Relaxed structures: Pnma LaAsTe(001) on P63/mmc MoSe2(0001)

2 cells of LaAsTe(001) on 7 of MoSe2(0001), with [1-10] along [5-4-10]; the film is strained by +4.7% and −4.0% in the plane and +0.2% along its normal. The learned potential PET-MAD placed the film on the substrate, for up to three pairs of terminations. DFT then relaxed up to 6 Å on each side of the interface, with the rest of the substrate held and the rest of the film rigid, and the same atoms of each slab alone.

The interface (20 As, 20 La, 28 Mo, 56 Se and 20 Te atoms), relaxed in r2SCAN+rVV10:
144
Lattice="-1.655 8.5995 0 -6.6199 -5.733 0 0 0 64" pbc="T T F"
Se -6.615 -1.911 6.945
Se -3.305 -1.911 6.945
Se -4.96 0.955 6.945
Se -1.65 0.955 6.945
Se -6.615 3.822 6.945
Se -3.305 3.822 6.945
Se -1.65 6.688 6.945
Mo -6.617 -3.823 8.599
Mo -4.962 -0.956 8.599
Mo -1.652 -0.956 8.599
Mo -6.617 1.91 8.599
Mo -3.307 1.91 8.599
Mo -4.962 4.777 8.599
Mo -1.652 4.777 8.599
Se -6.617 -1.912 10.248
Se -3.307 -1.912 10.248
Se -4.962 0.954 10.248
Se -1.653 0.954 10.248
Se -6.617 3.821 10.248
Se -3.308 3.821 10.248
Se -1.653 6.687 10.248
Se -6.62 -3.822 13.533
Se -4.965 -0.955 13.533
Se -1.655 -0.956 13.533
Se -6.62 1.911 13.533
Se -3.31 1.911 13.533
Se -4.965 4.777 13.533
Se -1.655 4.777 13.533
Mo -6.62 -1.911 15.192
Mo -3.31 -1.911 15.192
Mo -4.965 0.956 15.192
Mo -1.655 0.955 15.192
Mo -6.62 3.822 15.192
Mo -3.31 3.822 15.192
Mo -1.655 6.689 15.192
Se -6.62 -3.822 16.852
Se -4.965 -0.955 16.852
Se -1.655 -0.956 16.852
Se -6.62 1.911 16.852
Se -3.31 1.911 16.852
Se -4.965 4.777 16.852
Se -1.655 4.777 16.852
Se -6.62 -1.911 20.096
Se -3.31 -1.911 20.096
Se -4.965 0.956 20.096
Se -1.655 0.955 20.096
Se -6.62 3.822 20.096
Se -3.31 3.822 20.096
Se -1.655 6.689 20.096
Mo -6.62 -3.822 21.755
Mo -4.965 -0.955 21.755
Mo -1.655 -0.956 21.755
Mo -6.62 1.911 21.755
Mo -3.31 1.911 21.755
Mo -4.965 4.777 21.755
Mo -1.655 4.777 21.755
Se -6.62 -1.911 23.415
Se -3.31 -1.911 23.415
Se -4.965 0.956 23.415
Se -1.655 0.955 23.415
Se -6.62 3.822 23.415
Se -3.31 3.822 23.415
Se -1.655 6.689 23.415
Se -6.62 -3.837 26.665
Se -4.967 -0.968 26.683
Se -1.665 -0.962 26.675
Se -6.614 1.903 26.678
Se -3.315 1.902 26.675
Se -4.971 4.788 26.671
Se -1.653 4.779 26.665
Mo -6.631 -1.931 28.327
Mo -3.31 -1.912 28.35
Mo -4.968 0.939 28.34
Mo -1.651 0.944 28.331
Mo -6.614 3.816 28.325
Mo -3.316 3.832 28.307
Mo -1.663 6.689 28.325
Se -6.612 -3.846 29.97
Se -4.988 -0.976 29.996
Se -1.652 -0.958 30.007
Se -6.62 1.907 30
Se -3.307 1.928 29.968
Se -4.963 4.768 30.003
Se -1.665 4.784 29.989
Te -6.949 -2.584 33
Te -3.621 0.265 32.96
La -3.484 3.429 33.022
La -6.79 0.543 33.094
As -3.724 -2.967 34.01
As -0.411 -0.097 34.001
As -6.118 3.176 34.836
As -2.819 6.042 34.832
La -6.299 -3.341 36.094
La -2.987 -0.467 36.084
Te -2.904 2.784 36.118
Te -6.198 -0.097 36.154
La -5.489 2.419 38.048
La -2.179 5.285 38.048
Te -3.745 -2.936 38.089
Te -0.435 -0.07 38.089
As -6.95 -2.5 39.265
As -3.64 0.367 39.265
As -6.205 -0.171 40.056
As -2.895 2.696 40.056
Te -6.109 3.133 41.236
Te -2.799 6 41.236
La -4.362 -2.221 41.281
La -1.052 0.646 41.281
La -6.846 0.645 43.233
La -3.536 3.511 43.233
Te -6.935 -2.598 43.277
Te -3.625 0.268 43.277
As -3.721 -3.033 44.457
As -0.411 -0.166 44.457
As -6.129 3.232 45.248
As -2.819 6.098 45.248
Te -6.228 -0.068 46.425
Te -2.918 2.799 46.425
La -6.32 -3.314 46.467
La -3.01 -0.448 46.467
La -5.489 2.419 48.425
La -2.179 5.285 48.425
Te -3.745 -2.936 48.465
Te -0.435 -0.07 48.465
As -6.95 -2.5 49.642
As -3.64 0.367 49.642
As -6.205 -0.171 50.433
As -2.895 2.696 50.433
Te -6.109 3.133 51.613
Te -2.799 6 51.613
La -4.362 -2.221 51.658
La -1.052 0.646 51.658
Te -7.019 -2.51 53.477
Te -3.709 0.357 53.477
La -6.885 0.681 53.703
La -3.575 3.547 53.703
As -3.697 -3.005 54.912
As -0.387 -0.138 54.912
As -6.138 3.214 55.76
As -2.828 6.081 55.76
La -6.473 -3.146 56.446
La -3.163 -0.28 56.446
Te -6.22 -0.1 57.018
Te -2.91 2.767 57.018

The strained slab of Pnma LaAsTe(001) alone (20 As, 20 La and 20 Te atoms), relaxed in r2SCAN+rVV10:
60
Lattice="-1.655 8.5995 0 -6.6199 -5.733 0 0 0 38.4" pbc="T T F"
Te -6.903 -2.626 7.115
Te -3.593 0.24 7.115
La -6.693 0.463 7.591
La -3.383 3.33 7.591
As -3.722 -3.008 8.303
As -0.412 -0.142 8.303
As -6.118 3.164 9.188
As -2.808 6.03 9.188
La -6.28 -3.368 10.383
La -2.97 -0.501 10.383
Te -6.153 -0.158 10.569
Te -2.843 2.708 10.569
Te -3.744 -2.945 12.438
Te -0.434 -0.078 12.438
La -5.488 2.411 12.398
La -2.179 5.277 12.398
As -6.949 -2.508 13.615
As -3.639 0.358 13.615
As -6.204 -0.179 14.405
As -2.895 2.688 14.405
La -4.361 -2.229 15.63
La -1.051 0.637 15.63
Te -6.108 3.125 15.586
Te -2.798 5.991 15.586
Te -6.935 -2.607 17.627
Te -3.625 0.26 17.627
La -6.845 0.637 17.582
La -3.535 3.503 17.582
As -3.72 -3.041 18.807
As -0.41 -0.175 18.807
As -6.129 3.223 19.597
As -2.819 6.09 19.597
La -6.319 -3.323 20.817
La -3.009 -0.456 20.817
Te -6.227 -0.076 20.774
Te -2.917 2.79 20.774
Te -3.744 -2.945 22.815
Te -0.434 -0.078 22.815
La -5.488 2.411 22.775
La -2.179 5.277 22.775
As -6.949 -2.508 23.992
As -3.639 0.358 23.992
As -6.204 -0.179 24.782
As -2.895 2.688 24.782
La -4.361 -2.229 26.007
La -1.051 0.637 26.007
Te -6.108 3.125 25.963
Te -2.798 5.991 25.963
Te -7.018 -2.518 27.826
Te -3.708 0.348 27.826
La -6.885 0.672 28.052
La -3.575 3.539 28.052
As -3.697 -3.013 29.262
As -0.387 -0.147 29.262
As -6.137 3.206 30.11
As -2.827 6.072 30.11
La -6.472 -3.155 30.796
La -3.162 -0.288 30.796
Te -6.219 -0.108 31.368
Te -2.91 2.759 31.368
